Relaxed surfaces of In3Te2Se2 (C2/m)

Miller indices refer to the conventional cell with roughly a = 13.7 Å, b = 4.2 Å, c = 7.2 Å, beta = 97.7°. A slab's termination, or an adsorbate's site, needn't be the most stable one. Unless it was free, the lattice is the bulk crystal's, which may come from another functional.

A (001) slab (3 In, 2 Se and 2 Te atoms), relaxed in RPBE:
7
Lattice="4.2237 0 0 -2.1119 6.9719 0 0 0 19.9037" pbc="T T F"
Te 2.112 5.509 7.15
In 0 4.008 8.396
Se 2.112 1.921 8.973
In 0 0 9.952
Se 0 5.051 10.931
In 2.112 2.964 11.507
Te 0 1.463 12.753

A (001) slab with N added as an adsorbate (6 In, 1 N, 4 Se and 4 Te atoms), relaxed in RPBE with the first 8 atoms held:
15
Lattice="2.1119 6.9719 0 -8.4475 0 0 0 0 19.9037" pbc="T T F"
Te -6.336 5.509 5.9
Te -2.112 5.509 5.9
In -4.224 4.008 7.146
In 0 4.008 7.146
Se -6.336 1.921 7.723
Se -2.112 1.921 7.723
In -4.224 0 8.702
In 0 0 8.702
Se -4.684 5.004 9.702
Se 0.299 5.021 9.679
N -1.514 5.214 10.088
In -6.312 2.803 10.286
In -2.195 3.125 10.254
Te -0.094 1.475 11.428
Te -4.142 1.433 11.484

A (001) slab (6 In, 4 Se and 4 Te atoms), relaxed in RPBE with the first 8 atoms held:
14
Lattice="2.1119 6.9719 0 -8.4475 0 0 0 0 19.9037" pbc="T T F"
Te -6.336 5.509 5.9
Te -2.112 5.509 5.9
In -4.224 4.008 7.146
In 0 4.008 7.146
Se -6.336 1.921 7.723
Se -2.112 1.921 7.723
In -4.224 0 8.702
In 0 0 8.702
Se -4.386 5.124 9.62
Se -0.055 4.948 9.752
In -6.324 2.98 10.248
In -2 2.894 10.286
Te 0.065 1.278 11.449
Te -4.181 1.78 11.692
